Relaxed surfaces of Ti5Nb3 (Pmm2)

Miller indices refer to the conventional cell with roughly a = 3.3 Å, b = 6.6 Å, c = 6.5 Å. A slab's termination, or an adsorbate's site, needn't be the most stable one. Unless it was free, the lattice is the bulk crystal's, which may come from another functional.

A (011) slab (12 Nb and 20 Ti atoms, net moment 14.6 μB), relaxed in r2SCAN with the first 16 atoms held:
32
Lattice="6.5661 0 0 -3.283 9.2825 0 0 0 21.8145" pbc="T T F"
Nb -1.642 4.888 6.256
Nb 1.642 4.888 6.256
Nb 0 6.983 6.289
Nb 3.283 6.983 6.289
Ti -1.642 9.269 6.312
Ti 1.642 9.269 6.312
Ti 0 2.538 6.373
Ti 3.283 2.538 6.373
Ti 0 4.667 8.424
Ti 3.283 4.667 8.424
Ti 0 0.102 8.5
Ti 3.283 0.102 8.5
Nb 1.642 2.403 8.533
Nb 4.925 2.403 8.533
Ti -1.642 7.024 8.485
Ti 1.642 7.024 8.485
Nb 1.642 0.045 10.835
Nb 4.925 0.045 10.835
Nb 0 2.379 10.8
Nb 3.283 2.379 10.8
Ti -1.642 4.712 10.885
Ti 1.642 4.712 10.885
Ti 0 7.054 10.858
Ti 3.283 7.054 10.858
Ti 1.642 2.334 12.942
Ti 4.925 2.334 12.942
Nb -1.642 6.876 12.96
Nb 1.642 6.876 12.96
Ti 0 9.135 12.987
Ti 3.283 9.135 12.987
Ti 0 4.688 13.111
Ti 3.283 4.688 13.111

A (011) slab with Cl added as an adsorbate (1 Cl, 12 Nb and 20 Ti atoms, net moment 13.7 μB), relaxed in r2SCAN with the first 16 atoms held:
33
Lattice="6.5661 0 0 -3.283 9.2825 0 0 0 21.8145" pbc="T T F"
Ti 0 4.739 6.275
Ti 3.283 4.739 6.275
Ti 1.642 2.38 6.362
Ti 4.925 2.38 6.362
Nb -1.642 6.913 6.358
Nb 1.642 6.913 6.358
Ti 0 9.196 6.35
Ti 3.283 9.196 6.35
Ti 0 7.137 8.43
Ti 3.283 7.137 8.43
Nb 1.642 0.144 8.514
Nb 4.925 0.144 8.514
Nb 0 2.414 8.512
Nb 3.283 2.414 8.512
Ti -1.642 4.737 8.533
Ti 1.642 4.737 8.533
Ti 0 0.075 10.841
Ti 3.283 0.095 10.839
Nb 1.633 2.42 10.839
Nb 4.933 2.42 10.839
Ti -1.643 6.983 10.801
Ti 1.643 6.983 10.801
Ti 0 4.705 10.934
Ti 3.283 4.694 10.925
Ti 3.283 2.602 12.927
Nb 3.283 7.042 12.999
Nb 0 7.066 13.006
Ti 1.651 0.031 13.065
Ti 4.915 0.031 13.065
Ti 0 2.646 13.056
Nb -1.644 4.953 13.074
Nb 1.644 4.953 13.074
Cl 0 0.818 14.805

A (011) slab with Cl added as an adsorbate (1 Cl, 12 Nb and 20 Ti atoms, net moment 12.8 μB), relaxed in r2SCAN with the first 16 atoms held:
33
Lattice="6.5661 0 0 -3.283 9.2825 0 0 0 21.8145" pbc="T T F"
Ti 0 4.739 6.275
Ti 3.283 4.739 6.275
Ti 1.642 2.38 6.362
Ti 4.925 2.38 6.362
Nb -1.642 6.913 6.358
Nb 1.642 6.913 6.358
Ti 0 9.196 6.35
Ti 3.283 9.196 6.35
Ti 0 7.137 8.43
Ti 3.283 7.137 8.43
Nb 1.642 0.144 8.514
Nb 4.925 0.144 8.514
Nb 0 2.414 8.512
Nb 3.283 2.414 8.512
Ti -1.642 4.737 8.533
Ti 1.642 4.737 8.533
Nb 1.642 2.439 10.783
Nb 4.925 2.45 10.792
Ti -1.642 7.026 10.832
Ti 1.642 6.997 10.837
Ti -0.039 0.111 10.871
Ti 3.322 0.111 10.871
Ti -0.012 4.716 10.941
Ti 3.295 4.716 10.941
Ti 0.029 2.514 12.982
Ti 3.255 2.514 12.982
Nb -0.005 6.984 13.041
Nb 3.288 6.984 13.041
Ti -1.642 9.264 12.956
Nb -1.642 4.91 13.095
Nb 1.642 4.871 13.093
Ti 1.642 9.248 13.124
Cl 4.925 1.977 14.77

A (011) slab (12 Nb and 20 Ti atoms, net moment 15.1 μB), relaxed in r2SCAN with the first 16 atoms held:
32
Lattice="6.5661 0 0 -3.283 9.2825 0 0 0 21.8145" pbc="T T F"
Ti 0 4.739 6.275
Ti 3.283 4.739 6.275
Ti 1.642 2.38 6.362
Ti 4.925 2.38 6.362
Nb -1.642 6.913 6.358
Nb 1.642 6.913 6.358
Ti 0 9.196 6.35
Ti 3.283 9.196 6.35
Ti 0 7.137 8.43
Ti 3.283 7.137 8.43
Nb 1.642 0.144 8.514
Nb 4.925 0.144 8.514
Nb 0 2.414 8.512
Nb 3.283 2.414 8.512
Ti -1.642 4.737 8.533
Ti 1.642 4.737 8.533
Ti 0 0.076 10.847
Nb 1.641 2.429 10.818
Nb 4.925 2.429 10.818
Ti -1.647 6.987 10.809
Ti 1.647 6.987 10.809
Ti 3.283 0.076 10.854
Ti 0 4.71 10.932
Ti 3.283 4.709 10.932
Ti 1.638 0.023 13.027
Ti 4.928 0.023 13.027
Ti 0 2.583 12.962
Ti 3.283 2.569 12.961
Nb 0 7.036 13.014
Nb 3.283 7.022 13.026
Nb -1.641 4.936 13.087
Nb 1.641 4.936 13.087
